Relaxed surfaces of Rb2Lu2Ti3O10 (P21/c)

Miller indices refer to the conventional cell with roughly a = 15.7 Å, b = 5.3 Å, c = 5.4 Å, beta = 100.5°. A slab's termination, or an adsorbate's site, needn't be the most stable one. Unless it was free, the lattice is the bulk crystal's, which may come from another functional.

A (100) slab with H2O added as an adsorbate (H2Lu4O21Rb4Ti6), relaxed in r2SCAN with the first 24 atoms held:
37
Lattice="5.2867 0 0 0 5.4227 0 0 0 28.8073" pbc="T T F"
Rb 2.752 2.631 6.7
Rb 5.178 5.342 6.7
O 0.181 2.642 7.316
O 2.462 5.353 7.316
Ti 5.245 2.605 9.041
Ti 2.685 5.316 9.041
O 4.289 0.879 9.157
O 3.641 3.591 9.157
O 1.539 1.399 9.723
O 1.104 4.11 9.723
Lu 0.1 0.177 11.05
Lu 2.544 2.888 11.05
O 4.651 2.32 11.375
O 3.279 5.031 11.375
O 1.568 1.434 12.588
O 1.075 4.146 12.588
Ti 0 2.551 13.154
Ti 2.643 5.262 13.154
O 4.211 0.956 13.719
O 3.719 3.668 13.719
O 2.007 0.071 14.932
O 0.636 2.782 14.932
Lu 2.743 2.214 15.257
Lu 5.187 4.925 15.257
O 4.177 0.991 16.574
O 3.745 3.712 16.571
O 1.645 1.503 17.159
O 1.004 4.224 17.15
Ti 2.592 5.206 17.25
Ti 0.031 2.49 17.271
O 5.069 2.456 18.978
O 2.85 5.153 18.991
Rb 2.493 2.45 19.735
Rb 0.125 5.176 19.66
H 2.701 5.167 20.481
O 2.413 5.197 21.472
H 3.193 5.103 22.021
